Relaxed structures from a DFT study of P on Si's site in Si2N2O (Cmc21)

They can include metastable forms, forms that only their symmetry keeps from distorting, and reference structures, such as a clean host or a free molecule. Many lattices were held, and may come from another functional. Learned potentials proposed many of the starting structures, and made any amorphous part.

A supercell with the defect (64 N, 32 O, 1 P and 63 Si atoms, charge -2, net moment 1 μB), relaxed in HSE06:
160
Lattice="4.4423 8.2515 -9.7118 -4.4423 -8.2515 -9.7118 -13.327 -2.7505 0" pbc="T T T"
N -1.949 -0.7 -18.663
Si -11.751 -3.571 -16.984
Si -10.45 -0.814 -16.995
Si -7.31 -0.815 -17.003
Si -1.577 -0.835 -16.99
O -13.327 -3.899 -16.762
O -8.89 -1.142 -16.719
N -11.397 -2.048 -16.253
N -6.402 -2.085 -16.241
N -2.491 -2.083 -16.238
N -6.893 0.656 -16.221
N -1.954 0.663 -16.229
Si -7.32 -4.674 -14.566
Si -11.774 -1.897 -14.581
Si -6.023 -1.922 -14.574
Si -2.867 -1.931 -14.569
Si -10.443 0.845 -14.578
Si -7.292 0.823 -14.584
Si -1.587 0.826 -14.566
Si -10.475 -4.663 -14.535
O -8.891 -4.346 -14.334
O -4.442 -1.621 -14.333
O -8.873 1.146 -14.329
O -0.02 1.177 -14.338
N -10.837 -6.168 -13.775
N -11.42 -3.402 -13.844
N -6.398 -3.431 -13.809
N -2.478 -3.433 -13.814
N -10.853 -0.652 -13.833
N -6.928 -0.684 -13.801
N -1.951 -0.684 -13.811
N -6.395 2.071 -13.805
N -2.508 2.069 -13.813
Si -10.506 -0.795 -12.152
Si 1.564 4.689 -12.15
Si -10.424 -6.268 -12.07
Si -7.277 -6.34 -12.136
Si -6.004 -3.57 -12.144
Si -2.848 -3.573 -12.142
Si -11.771 -3.537 -12.15
Si -7.328 -0.822 -12.139
Si -1.562 -0.835 -12.141
Si -6.02 1.922 -12.144
Si -2.873 1.917 -12.143
Si -1.588 4.681 -12.141
O -8.845 -6.638 -11.904
O -13.323 -3.947 -11.928
O -4.425 -3.843 -11.918
O -8.916 -1.056 -11.943
O -4.446 1.609 -11.893
O -0.01 4.367 -11.928
N -10.643 -4.659 -11.497
N -15.296 -7.584 -11.383
N -11.375 -7.534 -11.385
N -6.798 -4.875 -11.367
N -6.408 -2.071 -11.376
N -2.471 -2.074 -11.379
N -11.497 -1.991 -11.438
N -10.841 0.716 -11.39
N -6.923 0.675 -11.372
N -1.967 0.664 -11.391
N -6.399 3.42 -11.371
N -2.494 3.424 -11.384
N 1.933 6.192 -11.386
P -9.523 -3.654 -10.592
Si -16.164 -10.187 -9.71
Si -5.984 -7.458 -9.705
Si -14.89 -7.424 -9.716
Si -11.718 -7.397 -9.672
Si -7.177 -4.735 -9.7
Si -11.829 -1.922 -9.696
Si -5.996 -1.915 -9.711
Si -2.839 -1.908 -9.708
Si -10.466 0.827 -9.714
Si -7.31 0.826 -9.706
Si -1.572 0.856 -9.72
Si -6.014 3.57 -9.705
Si -2.874 3.566 -9.711
Si -1.603 6.317 -9.705
Si 1.553 6.325 -9.711
O -0.06 1.375 -9.567
O -4.411 -7.152 -9.484
O -13.337 -7.135 -9.508
O -8.783 -4.599 -9.491
O -4.42 -1.571 -9.493
O -8.883 1.153 -9.48
O -4.445 3.911 -9.481
O -0.019 6.636 -9.469
N -11.468 -9.011 -8.978
N -15.278 -8.929 -8.952
N -10.791 -6.3 -8.954
N -11.634 -3.363 -8.964
N -2.497 -3.426 -8.96
N -10.849 -0.662 -8.971
N -1.899 -0.669 -8.955
N -2.564 2.048 -8.96
N -1.929 4.785 -8.961
N 1.945 4.826 -8.955
N -6.825 -6.206 -8.909
N -6.334 -3.431 -8.949
N -6.923 -0.679 -8.946
N -6.389 2.068 -8.94
N -6.918 4.815 -8.942
Si -10.46 -6.311 -7.377
Si -11.777 -3.592 -7.359
Si -7.319 -6.335 -7.268
Si -6.001 -3.576 -7.268
Si -2.862 -3.563 -7.288
Si -10.48 -0.856 -7.305
Si -7.318 -0.822 -7.276
Si -1.541 -0.822 -7.27
Si -6.027 1.93 -7.262
Si -2.887 1.919 -7.28
Si -1.575 4.666 -7.284
Si 1.575 4.659 -7.285
O -8.889 -1.139 -7.066
O -8.871 -6.617 -6.99
O -4.43 -3.894 -7.021
O -4.457 1.606 -7.01
O 0 4.351 -7.034
O -13.343 -3.903 -6.89
N -15.264 -7.551 -6.537
N -10.855 -4.825 -6.542
N -6.914 -4.821 -6.52
N -11.364 -2.083 -6.511
N -6.392 -2.066 -6.522
N -2.519 -2.049 -6.541
N -10.831 0.67 -6.532
N -6.941 0.683 -6.511
N -1.954 0.689 -6.528
N -6.399 3.436 -6.508
N -2.5 3.426 -6.527
Si -10.477 -4.684 -4.898
Si -7.33 -4.674 -4.861
Si -11.742 -1.94 -4.866
Si -2.874 -1.912 -4.866
Si -10.454 0.813 -4.863
Si -1.561 0.831 -4.862
Si -6.027 -1.92 -4.846
Si -7.3 0.841 -4.828
O -8.898 -4.359 -4.622
O -4.45 -1.609 -4.611
O -8.883 1.142 -4.615
O 0.008 1.142 -4.602
N -11.37 -3.439 -4.092
N -6.409 -3.43 -4.1
N -2.485 -3.413 -4.108
N -10.835 -0.684 -4.095
N -6.933 -0.675 -4.092
N -1.955 -0.673 -4.101
N -2.483 2.072 -4.102
Si -11.745 -3.587 -2.433
Si -10.451 -0.83 -2.43
Si -7.299 -0.786 -2.41
Si -1.57 -0.836 -2.433
O -13.323 -3.91 -2.194
O -8.876 -1.129 -2.194
N -11.354 -2.085 -1.668
N -6.398 -2.067 -1.675
N -1.928 0.661 -1.664
